Relaxed point defects in Ba2Si3Ge (Pnma)

Each is one defect in a periodic cell, named by the atoms that it adds and removes. Nearby atoms may have rearranged, and its site needn't be the most stable one. Unless it was free, the lattice is the bulk crystal's, which may come from another functional.

One Ba vacancy (Ba15Ge8Si24, charge -1, atomic moments summing to 0.4 μB), relaxed in r2SCAN:
47
Lattice="9.0427 -6.7876 0 9.0427 6.7876 0 0 0 11.6259" pbc="T T T"
Ge 7.261 -1.653 0.44
Ge 7.257 5.046 0.439
Ba 7.558 -5.094 0.965
Ba 7.578 1.693 1.082
Si 12.821 1.691 1.084
Si 3.709 1.697 1.217
Si 10.825 0.502 1.662
Si 10.828 2.89 1.655
Si 10.776 -3.885 1.758
Si 1.734 0.491 1.76
Ba 4.359 -1.668 2.206
Ba 13.4 -1.722 2.204
Ba 8.903 -1.628 3.606
Ba 8.905 5.027 3.604
Si 6.4 -3.894 4.07
Si 6.225 0.508 4.129
Si 15.441 0.496 4.066
Si 6.223 2.885 4.134
Si 8.407 -5.098 4.586
Si 8.215 1.697 4.737
Ba 12.126 1.692 4.673
Ba 2.932 1.691 4.928
Ge 2.817 -1.749 5.345
Ge 11.858 -1.646 5.345
Ge 15.476 1.694 6.223
Ge 6.252 1.693 6.287
Si 9.868 5.013 6.848
Ba 6 -1.698 6.907
Ba 15.045 -1.692 6.903
Si 9.868 -1.625 6.851
Si 11.808 -2.826 7.51
Si 2.763 -0.576 7.514
Si 11.867 -0.436 7.484
Si 11.867 3.821 7.478
Ba 9.194 1.69 7.996
Ba 13.794 1.693 9.391
Ba 4.561 1.691 9.454
Si 7.232 -2.86 9.913
Si 7.251 -0.473 9.91
Si 16.277 -0.542 9.906
Si 7.247 3.858 9.913
Ba 10.422 -1.777 10.453
Ba 10.424 5.171 10.452
Si 14.306 -1.757 10.553
Si 5.265 -1.635 10.557
Ge 10.861 1.691 11.139
Ge 10.741 -5.094 11.247

One Ge vacancy (Ba16Ge7Si24, charge +2), loosely relaxed in r2SCAN:
47
Lattice="9.0427 -6.7876 0 9.0427 6.7876 0 0 0 11.6259" pbc="T T T"
Ge 7.34 -1.702 0.421
Ge 7.336 5.103 0.417
Ba 7.776 1.699 0.986
Si 12.824 1.7 1.028
Ba 7.58 -5.09 1.089
Si 11.333 -3.972 1.518
Si 2.301 0.597 1.488
Si 10.849 0.517 1.684
Si 10.849 2.889 1.674
Si 4.482 1.71 1.851
Ba 4.426 -1.835 2.189
Ba 13.468 -1.542 2.19
Ba 8.879 -1.61 3.578
Ba 8.874 5.016 3.578
Si 5.951 0.477 4.016
Si 5.95 2.923 4.018
Si 6.33 -3.89 4.096
Si 15.368 0.506 4.09
Si 7.94 1.701 4.504
Si 8.301 -5.094 4.701
Ba 12.159 1.697 4.707
Ba 2.826 1.697 4.95
Ge 2.727 -1.664 5.397
Ge 11.769 -1.722 5.398
Ge 6.011 1.699 6.161
Ge 15.365 1.696 6.23
Ba 5.884 -1.672 6.907
Si 9.744 -1.693 6.878
Ba 14.924 -1.708 6.904
Si 9.745 5.092 6.877
Si 11.701 -0.459 7.51
Si 11.701 3.856 7.506
Si 11.726 -2.846 7.601
Si 2.683 -0.546 7.604
Ba 9.041 1.693 7.853
Ba 9.131 -5.095 8.006
Ba 13.718 1.695 9.373
Ba 4.575 1.692 9.848
Si 7.326 -2.885 9.882
Si 7.276 -0.503 9.898
Si 16.359 -0.51 9.874
Si 7.272 3.896 9.898
Si 5.335 -1.743 10.559
Si 14.37 -1.654 10.552
Ba 10.516 -1.6 10.552
Ba 10.511 5 10.551
Ge 10.843 1.696 11.147

One Ge vacancy (Ba16Ge7Si24, charge +4, atomic moments summing to 0.9 μB), loosely relaxed in r2SCAN:
47
Lattice="9.0427 -6.7876 0 9.0427 6.7876 0 0 0 11.6259" pbc="T T T"
Ge 7.419 -1.688 0.379
Ge 7.405 5.079 0.377
Ba 7.774 1.696 1.023
Si 12.805 1.702 1.004
Ba 7.691 -5.091 1.156
Si 2.303 0.604 1.459
Si 11.312 -3.967 1.556
Si 10.837 0.52 1.687
Si 10.834 2.892 1.674
Si 4.474 1.726 1.865
Ba 4.445 -1.85 2.127
Ba 13.483 -1.523 2.145
Ba 8.89 -1.602 3.617
Ba 8.879 4.999 3.618
Si 5.888 0.481 3.987
Si 5.897 2.925 4.001
Si 6.323 -3.893 4.079
Si 15.364 0.503 4.078
Si 7.884 1.692 4.511
Si 8.293 -5.094 4.708
Ba 12.163 1.696 4.681
Ba 2.788 1.697 4.938
Ge 2.705 -1.662 5.426
Ge 11.745 -1.725 5.437
Ge 5.958 1.698 6.152
Ge 15.354 1.697 6.22
Ba 5.922 -1.675 6.861
Ba 14.961 -1.707 6.863
Si 9.712 -1.718 7.015
Si 9.718 5.118 7
Si 11.689 -0.447 7.513
Si 11.693 3.843 7.5
Si 11.729 -2.859 7.622
Si 2.691 -0.535 7.618
Ba 9.039 1.693 7.827
Ba 9.132 -5.096 7.989
Ba 13.699 1.699 9.362
Ba 4.547 1.689 9.84
Si 7.319 -2.917 9.911
Si 7.287 -0.468 9.9
Si 16.34 -0.476 9.913
Si 7.279 3.864 9.893
Si 5.342 -1.714 10.449
Si 14.369 -1.692 10.454
Ba 10.608 -1.599 10.584
Ba 10.598 4.996 10.574
Ge 10.809 1.696 11.144

One Ge vacancy (Ba16Ge7Si24, charge -2), relaxed in r2SCAN:
47
Lattice="9.0427 -6.7876 0 9.0427 6.7876 0 0 0 11.6259" pbc="T T T"
Ge 7.273 -1.663 0.478
Ge 7.282 5.058 0.479
Ba 7.794 -5.092 1.07
Ba 7.785 1.695 1.107
Si 12.867 1.704 1.113
Si 10.925 -3.899 1.674
Si 1.948 0.529 1.664
Si 10.9 0.512 1.767
Si 10.893 2.888 1.765
Ba 4.428 -1.721 2.249
Ba 13.467 -1.663 2.247
Ba 8.972 -1.777 3.563
Ba 8.968 5.186 3.562
Si 6.34 0.506 4.066
Si 6.357 2.91 4.083
Si 6.341 -3.892 4.182
Si 15.38 0.511 4.174
Ba 3.063 1.694 4.685
Si 8.332 -5.088 4.772
Si 8.314 1.689 4.752
Ba 12.187 1.691 4.806
Ge 2.795 -1.713 5.383
Ge 11.844 -1.677 5.381
Ge 6.299 1.692 6.231
Ge 15.414 1.695 6.353
Ba 5.983 -1.675 6.93
Si 9.849 -1.683 6.887
Ba 15.029 -1.703 6.938
Si 9.843 5.074 6.891
Si 11.814 -2.904 7.522
Si 2.765 -0.498 7.532
Si 11.825 -0.515 7.57
Si 11.821 3.901 7.562
Ba 9.217 1.693 8.066
Ba 9.256 -5.09 8.165
Ba 13.747 1.692 9.439
Ba 4.609 1.698 9.537
Si 7.287 -0.481 9.941
Si 7.293 3.884 9.939
Si 7.272 -2.869 9.973
Si 16.317 -0.513 9.975
Ba 10.528 -1.781 10.642
Si 14.329 -1.746 10.565
Si 5.279 -1.637 10.56
Ba 10.521 5.182 10.645
Si 10.8 -5.084 11.247
Ge 10.882 1.7 11.231

One Ge vacancy (Ba16Ge7Si24, charge +3, atomic moments summing to 0.4 μB), loosely relaxed in r2SCAN:
47
Lattice="9.0427 -6.7876 0 9.0427 6.7876 0 0 0 11.6259" pbc="T T T"
Ge 7.327 -1.692 0.419
Ge 7.366 5.082 0.397
Ba 7.76 1.683 0.992
Si 12.808 1.702 1.02
Ba 7.585 -5.071 1.128
Si 11.316 -3.963 1.538
Si 2.295 0.605 1.47
Si 10.84 0.514 1.684
Si 10.832 2.886 1.677
Si 4.469 1.722 1.85
Ba 4.432 -1.84 2.177
Ba 13.483 -1.535 2.178
Ba 8.891 -1.633 3.585
Ba 8.878 5.027 3.595
Si 5.93 0.475 4.001
Si 5.944 2.926 4.007
Si 6.328 -3.889 4.095
Si 15.37 0.505 4.086
Si 7.926 1.684 4.499
Si 8.304 -5.091 4.693
Ba 12.178 1.688 4.697
Ba 2.801 1.713 4.947
Ge 2.745 -1.655 5.43
Ge 11.81 -1.719 5.412
Ge 5.985 1.704 6.149
Ge 15.368 1.692 6.228
Ba 5.954 -1.676 6.91
Si 9.762 -1.713 6.905
Ba 14.95 -1.705 6.864
Si 9.729 5.127 6.948
Si 11.709 -0.449 7.503
Si 11.684 3.846 7.5
Si 11.751 -2.852 7.605
Si 2.684 -0.533 7.623
Ba 9.033 1.673 7.858
Ba 9.125 -5.072 7.991
Ba 13.698 1.702 9.359
Si 7.32 -2.89 9.895
Si 7.277 -0.499 9.897
Si 16.344 -0.492 9.901
Ba 4.573 1.679 9.865
Si 7.272 3.876 9.895
Si 5.325 -1.732 10.524
Si 14.361 -1.681 10.49
Ba 10.505 -1.592 10.548
Ba 10.546 4.981 10.553
Ge 10.823 1.693 11.146

One Ge vacancy (Ba16Ge7Si24, charge +1, atomic moments summing to 0.3 μB), loosely relaxed in r2SCAN:
47
Lattice="9.0427 -6.7876 0 9.0427 6.7876 0 0 0 11.6259" pbc="T T T"
Ge 7.337 -1.712 0.419
Ge 7.334 5.117 0.415
Ba 7.766 1.7 0.995
Si 12.819 1.699 1.035
Ba 7.617 -5.091 1.114
Si 11.334 -3.942 1.492
Si 2.3 0.563 1.47
Si 10.845 0.517 1.692
Si 10.845 2.887 1.685
Si 4.445 1.711 1.812
Ba 4.394 -1.795 2.192
Ba 13.436 -1.585 2.195
Ba 8.914 -1.659 3.568
Ba 8.911 5.069 3.565
Si 5.97 0.48 3.995
Si 5.967 2.922 3.999
Si 6.325 -3.888 4.094
Si 15.363 0.503 4.088
Si 7.956 1.705 4.508
Si 8.295 -5.093 4.692
Ba 12.166 1.696 4.727
Ba 2.803 1.697 4.841
Ge 2.733 -1.691 5.403
Ge 11.775 -1.693 5.404
Ge 6.005 1.7 6.143
Ge 15.366 1.696 6.23
Ba 5.875 -1.663 6.899
Si 9.745 -1.669 6.877
Ba 14.914 -1.717 6.897
Si 9.746 5.066 6.875
Si 11.699 -0.455 7.537
Si 11.701 3.85 7.531
Si 11.717 -2.839 7.597
Si 2.677 -0.553 7.6
Ba 9.033 1.693 7.872
Ba 9.149 -5.093 7.968
Ba 13.722 1.694 9.381
Si 7.357 -2.882 9.872
Si 7.264 -0.502 9.901
Si 16.394 -0.513 9.863
Si 7.259 3.894 9.904
Ba 4.48 1.689 9.984
Si 14.378 -1.612 10.546
Si 5.341 -1.78 10.55
Ba 10.545 -1.618 10.582
Ba 10.54 5.016 10.579
Ge 10.836 1.696 11.153

One Ge vacancy (Ba16Ge7Si24, charge -1, atomic moments summing to 0.3 μB), loosely relaxed in r2SCAN:
47
Lattice="9.0427 -6.7876 0 9.0427 6.7876 0 0 0 11.6259" pbc="T T T"
Ge 7.283 -1.654 0.481
Ge 7.286 5.049 0.485
Ba 7.707 -5.086 1.047
Ba 7.806 1.699 1.104
Si 12.88 1.694 1.109
Si 1.968 0.557 1.65
Si 10.935 -3.931 1.673
Si 10.909 0.511 1.764
Si 10.91 2.887 1.762
Ba 4.416 -1.7 2.255
Ba 13.451 -1.692 2.254
Ba 8.979 -1.759 3.579
Ba 8.984 5.164 3.577
Si 6.344 0.51 4.077
Si 6.349 2.901 4.09
Si 6.347 -3.9 4.165
Si 15.39 0.513 4.159
Ba 3.058 1.697 4.746
Si 8.34 -5.087 4.765
Si 8.312 1.697 4.768
Ba 12.183 1.695 4.805
Ge 2.806 -1.71 5.39
Ge 11.848 -1.677 5.39
Ge 6.294 1.694 6.242
Ge 15.41 1.695 6.331
Ba 5.992 -1.686 6.928
Si 9.85 -1.685 6.893
Ba 15.039 -1.697 6.928
Si 9.849 5.084 6.892
Si 11.816 -2.896 7.537
Si 2.772 -0.493 7.537
Si 11.825 -0.509 7.568
Si 11.824 3.907 7.565
Ba 9.217 1.696 8.067
Ba 9.243 -5.093 8.159
Ba 13.757 1.696 9.429
Ba 4.61 1.699 9.545
Si 7.285 -0.475 9.946
Si 7.293 3.875 9.946
Si 7.274 -2.861 9.971
Si 16.306 -0.526 9.978
Ba 10.523 -1.758 10.606
Si 14.33 -1.757 10.575
Si 5.286 -1.644 10.572
Ba 10.518 5.167 10.604
Si 10.74 -5.088 11.221
Ge 10.895 1.7 11.228

One Si vacancy (Ba16Ge8Si23, charge +2), relaxed in r2SCAN:
47
Lattice="9.0427 -6.7876 0 9.0427 6.7876 0 0 0 11.6259" pbc="T T T"
Ge 7.31 -1.687 0.477
Ge 7.305 5.072 0.471
Ba 7.242 -5.093 1.054
Ba 7.748 1.694 1.089
Si 12.803 1.69 1.074
Si 10.963 -3.955 1.588
Si 1.933 0.555 1.576
Si 10.843 0.504 1.722
Si 10.847 2.886 1.72
Ba 4.391 -1.742 2.272
Ba 13.429 -1.653 2.271
Ba 8.9 -1.66 3.619
Ba 8.906 5.057 3.616
Si 6.298 -3.899 4.079
Si 6.239 0.505 4.08
Si 15.335 0.501 4.074
Si 6.241 2.895 4.088
Si 8.312 -5.1 4.565
Si 8.217 1.696 4.728
Ba 3.043 1.692 4.837
Ba 12.092 1.691 4.754
Ge 2.771 -1.687 5.383
Ge 11.81 -1.707 5.383
Ge 6.223 1.694 6.239
Ge 15.416 1.692 6.203
Ba 5.978 -1.689 6.889
Si 9.815 -1.695 6.891
Ba 15.018 -1.7 6.888
Si 9.817 5.088 6.889
Si 11.794 -0.5 7.525
Si 11.793 3.887 7.521
Si 11.795 -2.878 7.554
Si 2.756 -0.522 7.556
Ba 9.179 -5.097 7.963
Ba 9.16 1.69 8.011
Ba 13.706 1.69 9.372
Ba 4.646 1.692 9.465
Si 7.278 -2.858 9.923
Si 16.319 -0.543 9.92
Si 7.254 -0.48 9.961
Si 7.255 3.867 9.954
Ba 10.488 -1.637 10.526
Ba 10.489 5.034 10.525
Si 5.291 -1.709 10.611
Si 14.329 -1.693 10.594
Ge 10.596 -5.084 11.175
Ge 10.833 1.696 11.189

One Si vacancy (Ba16Ge8Si23, charge -2), relaxed in r2SCAN:
47
Lattice="9.0427 -6.7876 0 9.0427 6.7876 0 0 0 11.6259" pbc="T T T"
Ge 7.23 -1.671 0.447
Ge 7.236 5.054 0.447
Ba 7.747 -5.096 1.035
Ba 7.727 1.688 1.071
Si 12.809 1.701 1.081
Si 10.851 -3.907 1.688
Si 1.885 0.525 1.677
Si 10.841 0.508 1.731
Si 10.833 2.884 1.731
Ba 4.373 -1.727 2.219
Ba 13.415 -1.667 2.217
Ba 8.921 -1.777 3.532
Ba 8.917 5.175 3.535
Si 6.289 0.503 4.034
Si 6.304 2.907 4.05
Si 6.292 -3.896 4.144
Si 15.33 0.505 4.137
Si 8.282 -5.093 4.737
Ba 3.016 1.689 4.672
Si 8.265 1.688 4.71
Ba 12.141 1.69 4.775
Ge 2.748 -1.724 5.356
Ge 11.798 -1.674 5.352
Ge 6.258 1.69 6.2
Ge 15.359 1.692 6.316
Ba 5.934 -1.687 6.902
Si 9.804 -1.686 6.857
Ba 14.982 -1.704 6.905
Si 9.797 5.066 6.863
Si 11.771 -2.903 7.49
Si 2.721 -0.508 7.502
Si 11.777 -0.515 7.545
Si 11.773 3.891 7.537
Ba 9.164 1.686 8.021
Ba 9.2 -5.094 8.129
Ba 13.698 1.689 9.407
Ba 4.602 1.694 9.467
Si 7.234 -2.882 9.943
Si 7.247 -0.494 9.906
Si 16.276 -0.515 9.944
Si 7.253 3.884 9.906
Si 5.238 -1.65 10.524
Si 14.287 -1.749 10.527
Ba 10.484 -1.789 10.614
Ba 10.481 5.188 10.619
Ge 10.79 -5.089 11.167
Ge 10.825 1.699 11.195

One Si vacancy (Ba16Ge8Si23, charge +1, atomic moments summing to 0.4 μB), relaxed in r2SCAN:
47
Lattice="9.0427 -6.7876 0 9.0427 6.7876 0 0 0 11.6259" pbc="T T T"
Ge 7.29 -1.673 0.465
Ge 7.277 5.065 0.465
Ba 7.394 -5.081 1.028
Ba 7.764 1.696 1.09
Si 12.827 1.691 1.074
Si 10.922 -3.943 1.643
Si 1.938 0.597 1.589
Si 10.861 0.507 1.727
Si 10.866 2.888 1.723
Ba 4.39 -1.729 2.263
Ba 13.42 -1.68 2.257
Ba 8.912 -1.708 3.589
Ba 8.915 5.085 3.597
Si 6.301 -3.905 4.09
Si 6.269 0.507 4.072
Si 15.342 0.502 4.083
Si 6.269 2.892 4.081
Si 8.297 -5.095 4.655
Si 8.241 1.697 4.74
Ba 3.041 1.698 4.8
Ba 12.12 1.688 4.758
Ge 2.768 -1.698 5.373
Ge 11.804 -1.695 5.378
Ge 6.237 1.693 6.235
Ge 15.376 1.685 6.233
Ba 5.974 -1.69 6.882
Si 9.807 -1.696 6.88
Ba 15.01 -1.702 6.881
Si 9.812 5.088 6.876
Si 11.782 -2.885 7.537
Si 2.745 -0.512 7.533
Si 11.782 -0.506 7.531
Si 11.786 3.894 7.523
Ba 9.169 -5.099 8.013
Ba 9.164 1.692 8.024
Ba 13.709 1.689 9.38
Ba 4.599 1.686 9.495
Si 7.251 -2.852 9.922
Si 16.274 -0.551 9.926
Si 7.242 -0.474 9.944
Si 7.245 3.857 9.944
Ba 10.48 -1.673 10.541
Ba 10.478 5.076 10.537
Si 5.27 -1.681 10.595
Si 14.302 -1.744 10.581
Ge 10.639 -5.099 11.122
Ge 10.846 1.697 11.192

One Si vacancy (Ba16Ge8Si23, charge -1, atomic moments summing to 0.3 μB), relaxed in r2SCAN:
47
Lattice="9.0427 -6.7876 0 9.0427 6.7876 0 0 0 11.6259" pbc="T T T"
Ge 7.237 -1.659 0.449
Ge 7.236 5.042 0.451
Ba 7.659 -5.093 1.018
Ba 7.757 1.693 1.068
Si 12.83 1.693 1.075
Si 10.872 -3.938 1.679
Si 10.86 0.507 1.73
Si 1.897 0.552 1.662
Si 10.859 2.883 1.729
Ba 4.364 -1.703 2.222
Ba 13.399 -1.696 2.222
Ba 8.927 -1.762 3.549
Ba 8.932 5.16 3.547
Si 6.294 0.509 4.043
Si 6.299 -3.903 4.133
Si 15.34 0.51 4.122
Si 6.3 2.899 4.057
Si 8.29 -5.093 4.732
Ba 3.007 1.691 4.733
Si 8.265 1.694 4.729
Ba 12.138 1.691 4.772
Ge 2.759 -1.719 5.363
Ge 11.801 -1.677 5.36
Ge 6.253 1.691 6.209
Ge 15.358 1.689 6.297
Ba 5.944 -1.695 6.897
Si 9.804 -1.689 6.862
Ba 14.989 -1.698 6.895
Si 9.802 5.077 6.863
Si 11.771 -2.898 7.506
Si 2.726 -0.503 7.51
Si 11.778 -0.512 7.54
Si 11.776 3.897 7.538
Ba 9.172 1.686 8.029
Ba 9.193 -5.097 8.121
Ba 13.703 1.691 9.396
Ba 4.588 1.693 9.489
Si 7.231 -2.871 9.942
Si 7.244 -0.485 9.911
Si 16.265 -0.529 9.945
Si 7.248 3.873 9.91
Si 14.285 -1.758 10.536
Si 5.242 -1.65 10.536
Ba 10.479 -1.763 10.578
Ba 10.475 5.161 10.579
Ge 10.714 -5.092 11.139
Ge 10.844 1.697 11.194

One Si vacancy (Ba16Ge8Si23, charge +3, atomic moments summing to 0.4 μB), relaxed in r2SCAN:
47
Lattice="9.0427 -6.7876 0 9.0427 6.7876 0 0 0 11.6259" pbc="T T T"
Ge 7.293 -1.685 0.469
Ge 7.297 5.073 0.458
Ba 7.237 -5.086 1.068
Ba 7.739 1.688 1.113
Si 12.79 1.693 1.082
Si 10.956 -3.955 1.579
Si 1.917 0.555 1.567
Si 10.83 0.503 1.727
Si 10.83 2.886 1.726
Ba 4.382 -1.744 2.249
Ba 13.424 -1.645 2.247
Ba 8.924 -1.669 3.628
Ba 8.925 5.07 3.625
Si 6.291 -3.894 4.076
Si 6.254 0.499 4.087
Si 15.33 0.502 4.069
Si 6.252 2.894 4.089
Si 8.304 -5.096 4.57
Si 8.227 1.696 4.743
Ba 12.088 1.69 4.735
Ba 3.062 1.691 4.818
Ge 2.814 -1.688 5.408
Ge 11.868 -1.706 5.407
Ge 6.223 1.694 6.243
Ge 15.394 1.693 6.199
Ba 6.033 -1.688 6.889
Si 9.827 -1.688 6.937
Ba 15.076 -1.702 6.872
Si 9.816 5.081 6.938
Si 11.796 -2.899 7.541
Si 2.747 -0.505 7.548
Si 11.805 -0.488 7.52
Si 11.793 3.874 7.518
Ba 9.166 -5.093 7.958
Ba 9.155 1.685 8.023
Ba 13.707 1.697 9.387
Ba 4.632 1.681 9.463
Si 7.267 -2.868 9.932
Si 16.299 -0.529 9.931
Si 7.246 -0.471 9.97
Si 7.239 3.853 9.964
Si 5.27 -1.712 10.547
Si 14.301 -1.698 10.517
Ba 10.49 -1.634 10.535
Ba 10.502 5.03 10.53
Ge 10.572 -5.084 11.167
Ge 10.817 1.695 11.195

One interstitial Ba atom (Ba17Ge8Si24, charge +2), relaxed in r2SCAN:
49
Lattice="9.0427 -6.7876 0 9.0427 6.7876 0 0 0 11.6259" pbc="T T T"
Ge 7.41 5.062 0.196
Ge 7.051 -1.717 0.5
Si 12.821 1.473 1.037
Si 3.79 1.862 1.043
Ba 7.505 -5.145 1.076
Ba 7.505 1.709 1.089
Si 10.86 -3.734 1.761
Si 10.826 0.339 1.775
Si 1.839 0.686 1.786
Si 10.899 2.707 1.788
Ba 4.334 -1.703 2.356
Ba 13.412 -1.698 2.745
Ba 8.865 5.075 3.481
Ba 8.871 -1.71 3.717
Si 6.263 -3.9 4.109
Si 6.26 0.476 4.108
Si 15.382 0.525 4.135
Si 6.323 2.84 4.138
Si 8.261 -5.031 4.824
Si 8.253 1.615 4.819
Ba 12.054 1.658 4.849
Ba 3.008 1.706 4.852
Ge 2.671 -1.715 5.301
Ge 11.729 -1.708 5.64
Ge 6.228 1.645 6.279
Ge 15.272 1.714 6.277
Ba 5.898 -1.719 6.836
Ba 14.943 -1.712 6.79
Si 9.681 5.067 6.787
Si 9.711 -1.724 7.07
Si 2.579 -0.549 7.473
Si 11.627 3.894 7.465
Si 11.675 -2.918 7.781
Si 11.67 -0.528 7.793
Ba 9.062 1.752 8.147
Ba 9.059 -5.194 8.157
Si 8.604 5.067 9.13
Ba 4.482 1.432 9.283
Ba 13.52 1.895 9.294
Si 15.766 -0.516 9.805
Si 6.745 3.843 9.8
Si 7.027 -0.535 9.946
Si 7.043 -2.919 9.958
Si 5.117 -1.734 10.609
Ba 9.861 -1.684 10.568
Ba 13.111 -1.782 10.902
Ba 10.915 5.093 11.061
Ge 10.76 -4.934 11.24
Ge 10.744 1.545 11.25

One interstitial Ba atom (Ba17Ge8Si24, charge +1, atomic moments summing to 0.3 μB), relaxed in r2SCAN:
49
Lattice="9.0427 -6.7876 0 9.0427 6.7876 0 0 0 11.6259" pbc="T T T"
Ge 7.388 5.066 0.197
Ge 7.059 -1.715 0.478
Ba 7.499 -5.147 1.046
Si 12.825 1.476 1.052
Ba 7.5 1.712 1.051
Si 3.793 1.864 1.056
Si 10.853 -3.747 1.77
Si 10.825 0.348 1.783
Si 1.844 0.672 1.786
Si 10.9 2.715 1.788
Ba 4.342 -1.707 2.342
Ba 13.409 -1.698 2.726
Ba 8.866 5.073 3.488
Ba 8.864 -1.71 3.711
Si 6.267 -3.905 4.111
Si 6.262 0.48 4.106
Si 15.378 0.521 4.134
Si 6.323 2.843 4.135
Si 8.261 -5.042 4.826
Si 8.254 1.62 4.821
Ba 2.997 1.702 4.871
Ba 12.045 1.657 4.868
Ge 2.677 -1.715 5.301
Ge 11.726 -1.708 5.631
Ge 6.23 1.646 6.278
Ge 15.275 1.709 6.278
Ba 14.925 -1.715 6.825
Si 9.697 5.069 6.813
Ba 5.9 -1.719 6.865
Si 9.706 -1.72 7.064
Si 2.602 -0.544 7.475
Si 11.645 3.885 7.464
Si 11.669 -2.93 7.767
Si 11.67 -0.52 7.782
Ba 9.03 -5.212 8.208
Ba 9.036 1.772 8.196
Si 8.57 5.069 9.135
Ba 4.495 1.455 9.275
Ba 13.535 1.88 9.289
Si 15.763 -0.466 9.822
Si 6.742 3.797 9.818
Si 7.052 -2.938 9.944
Si 7.042 -0.504 9.936
Ba 9.858 -1.689 10.545
Si 5.131 -1.727 10.572
Ba 13.108 -1.775 10.868
Ba 10.924 5.089 11.031
Ge 10.772 -4.938 11.244
Ge 10.759 1.539 11.253

One interstitial Ge atom (Ba16Ge9Si24, charge +2), loosely relaxed in r2SCAN:
49
Lattice="9.0427 -6.7876 0 9.0427 6.7876 0 0 0 11.6259" pbc="T T T"
Ge 7.225 -1.668 0.334
Ge 7.2 5.176 0.384
Ba 7.356 1.708 0.807
Ba 7.601 -5.066 1.019
Si 3.79 1.659 1.037
Si 12.572 1.735 1.268
Si 10.924 -3.846 1.634
Si 1.765 0.561 1.666
Si 10.619 3.025 1.674
Si 10.573 0.551 1.802
Ba 4.329 -1.724 2.147
Ba 13.443 -1.639 2.204
Ba 8.905 -1.89 3.302
Ba 8.92 5.273 3.552
Ge 9.348 2.051 3.759
Si 6.843 2.574 3.917
Si 6.342 -3.894 4.069
Si 15.387 0.514 4.131
Si 6.179 0.301 4.153
Si 8.311 -5.062 4.748
Ba 3.004 1.717 4.675
Ba 12.369 1.818 4.844
Ge 11.777 -1.523 5.248
Si 8.26 0.445 5.302
Ge 2.721 -1.629 5.36
Ge 6.413 1.758 6.197
Ge 15.38 1.75 6.263
Si 9.707 -1.231 6.576
Ba 5.866 -1.705 6.86
Ba 15.005 -1.602 6.871
Si 9.777 5.185 6.862
Si 11.443 -2.719 7.387
Si 11.741 -0.343 7.431
Si 2.708 -0.386 7.482
Si 11.762 4.03 7.545
Ba 9.142 -5.059 8.04
Ba 9.195 1.945 8.119
Ba 4.605 1.778 9.309
Ba 13.598 1.773 9.512
Si 7.19 -2.872 9.825
Si 7.222 -0.492 9.795
Si 16.234 -0.406 9.868
Si 7.168 4.009 9.861
Si 5.227 -1.638 10.464
Ba 10.42 -1.633 10.506
Si 14.236 -1.585 10.492
Ba 10.429 5.192 10.504
Ge 10.84 -5.051 11.143
Ge 10.619 1.704 11.252

One interstitial Ge atom (Ba16Ge9Si24, charge +4), loosely relaxed in r2SCAN:
49
Lattice="9.0427 -6.7876 0 9.0427 6.7876 0 0 0 11.6259" pbc="T T T"
Ge 4.202 3.026 0.243
Ge 7.272 -1.701 0.386
Ge 7.219 4.911 0.448
Ba 7.714 1.623 0.858
Si 12.737 1.776 0.995
Ba 7.492 -5.031 1.117
Si 10.757 2.961 1.626
Si 10.771 0.594 1.669
Si 11.193 -3.716 1.819
Si 2.427 0.691 1.766
Ba 4.41 -1.877 2.199
Si 4.531 1.766 2.273
Ba 13.419 -1.273 2.391
Ba 8.895 -1.617 3.546
Ba 8.884 5.096 3.543
Si 6.084 0.475 3.891
Si 5.943 2.975 3.941
Si 6.307 -3.856 4.134
Si 15.433 0.553 4.133
Si 7.977 1.799 4.379
Si 8.315 -4.986 4.733
Ba 12.156 1.753 4.718
Ba 2.656 1.754 5.065
Ge 2.675 -1.692 5.382
Ge 11.78 -1.625 5.4
Ge 6.016 1.684 5.988
Ge 15.384 1.713 6.268
Si 9.738 -1.685 6.843
Ba 5.883 -1.763 6.875
Ba 14.939 -1.662 6.872
Si 9.683 5.052 6.868
Si 11.667 -0.427 7.538
Si 11.665 3.849 7.51
Si 11.733 -2.794 7.58
Si 2.611 -0.572 7.558
Ba 9.055 1.677 7.844
Ba 9.104 -5.056 8.142
Ba 4.738 1.482 9.078
Ba 13.649 1.708 9.358
Si 7.276 -0.587 9.822
Si 7.233 -2.952 9.894
Si 7.233 3.861 9.855
Si 16.128 -0.548 10.053
Si 14.185 -1.9 10.482
Si 5.275 -1.727 10.517
Ba 10.437 -1.598 10.533
Ba 10.597 5.053 10.526
Ge 10.779 1.734 11.104
Ge 11.088 -4.956 11.29

One interstitial Ge atom (Ba16Ge9Si24, charge -2), loosely relaxed in r2SCAN:
49
Lattice="9.0427 -6.7876 0 9.0427 6.7876 0 0 0 11.6259" pbc="T T T"
Ge 7.28 -1.673 0.355
Ge 7.286 5.063 0.354
Ba 7.133 -5.093 0.721
Ba 7.579 1.687 1.046
Si 3.906 1.695 1.077
Si 12.718 1.69 1.089
Si 11.007 -3.76 1.56
Si 1.962 0.365 1.563
Si 10.761 0.484 1.717
Si 10.761 2.904 1.715
Ba 4.428 -1.747 2.218
Ba 13.473 -1.651 2.217
Ge 9.381 -5.09 2.823
Ba 8.955 -1.834 3.424
Ba 8.962 5.228 3.426
Si 6.324 0.5 4.035
Si 6.332 2.897 4.045
Si 6.41 -3.915 4.25
Si 15.45 0.524 4.237
Si 8.299 1.688 4.689
Ba 12.164 1.692 4.727
Ba 3.093 1.69 4.781
Si 8.328 -5.094 5.082
Ge 2.72 -1.716 5.321
Ge 11.764 -1.682 5.32
Ge 6.293 1.69 6.19
Ge 15.052 1.69 6.413
Ba 5.952 -1.714 6.799
Si 9.758 -1.709 6.824
Ba 14.996 -1.678 6.801
Si 9.756 5.105 6.827
Si 11.745 -2.873 7.481
Si 2.705 -0.526 7.483
Si 11.737 -0.493 7.469
Si 11.729 3.881 7.471
Ba 9.159 1.689 7.965
Ba 9.146 -5.09 8.108
Ba 4.655 1.692 9.349
Ba 13.595 1.692 9.334
Si 7.237 -2.86 9.811
Si 7.212 -0.489 9.831
Si 16.288 -0.537 9.809
Si 7.216 3.88 9.832
Si 5.258 -1.704 10.511
Ba 10.469 -1.683 10.506
Si 14.307 -1.685 10.51
Ba 10.473 5.076 10.507
Ge 10.924 -5.093 11.118
Ge 10.747 1.695 11.191
